Relaxed surfaces of Sc4In2O9 (P-3c1)

Miller indices refer to the conventional cell with roughly a = 5.4 Å, c = 14.6 Å. A slab's termination, or an adsorbate's site, needn't be the most stable one. Unless it was free, the lattice is the bulk crystal's, which may come from another functional.

A (01-11) slab (12 In, 54 O and 24 Sc atoms), relaxed in r2SCAN with the first 36 atoms held:
90
Lattice="5.3818 0 0 -2.6909 15.1465 0 0 0 28.6018" pbc="T T F"
O -1.652 13.153 11.689
O 3.521 3.102 11.885
Sc 0 2.214 11.961
In 0 11.679 12.165
O 1.934 10.804 12.283
O 1.587 0.798 12.464
O -0.826 5.856 12.545
Sc 2.691 4.973 12.701
Sc 2.691 14.476 12.894
O 1.104 3.505 13.131
O 0.826 13.593 13.05
O 3.447 8.645 13.313
In 0 7.77 13.43
Sc 2.691 2.088 13.634
O 4.551 1.201 13.711
O 1.652 6.296 13.906
O -0.83 11.392 14.102
Sc 2.691 10.505 14.178
In 0 4.823 14.383
O 3.447 3.948 14.5
O 1.104 9.088 14.681
O -1.865 14.147 14.763
Sc 0 13.264 14.919
Sc 2.691 7.62 15.111
O -0.826 6.737 15.267
O 1.587 11.795 15.349
O 1.934 1.789 15.53
In 0 0.914 15.647
O 3.521 9.491 15.928
Sc 0 10.379 15.852
O 1.039 14.587 16.124
O 0.83 4.536 16.319
Sc 2.691 3.649 16.395
In 2.691 13.114 16.6
O -0.757 12.238 16.717
O 4.278 2.232 16.898
O 0.719 1.686 7.489
Sc 2.542 0.993 7.756
O 1.194 14.659 7.791
O 1.809 4.49 8.203
Sc 0.142 3.479 8.385
O -1.686 12.265 8.619
Sc -0.025 13.174 8.622
O 3.761 2.154 8.719
O 0.762 7.269 8.945
In 2.569 6.307 9.047
Sc 5.211 0.554 9.063
O -0.934 14.976 9.26
O 4.315 4.897 9.38
O 1.795 10.011 9.738
Sc 0.127 9.019 9.793
In 2.694 3.478 9.987
O 0.755 2.522 10.072
O 3.761 7.659 10.148
Sc 2.762 11.744 10.275
O 0.883 12.792 10.311
Sc -0.045 6.218 10.631
O 1.829 5.315 10.883
O -1.08 10.35 10.892
O 4.583 0.371 11.038
In -0.023 14.619 11.267
Sc 2.701 9.003 11.394
O 0.808 8.075 11.498
O 1.87 7.318 16.941
Sc 0.035 6.36 17.159
Sc 2.727 0.78 17.275
O -1.815 14.976 17.522
O 3.779 4.953 17.599
O 0.746 10.032 17.728
In 2.75 9.169 17.884
O 1.778 2.538 18.157
Sc -0.045 3.612 18.284
O -1.019 7.69 18.446
O 1.842 12.808 18.54
Sc -0.035 11.854 18.605
O 0.856 5.339 18.845
In 2.645 6.316 18.764
O 3.684 0.394 19.15
O -1.597 10.495 19.188
Sc -2.517 14.775 19.43
Sc 0.177 9.074 19.482
O 1.852 8.102 19.621
O -1.118 13.152 19.797
In 2.745 2.239 19.965
O 4.418 3.254 20.021
Sc 2.55 11.845 20.177
O 0.862 10.872 20.276
O 1.483 0.751 20.745
In 0.187 14.366 20.81
O 2.024 13.674 21.139
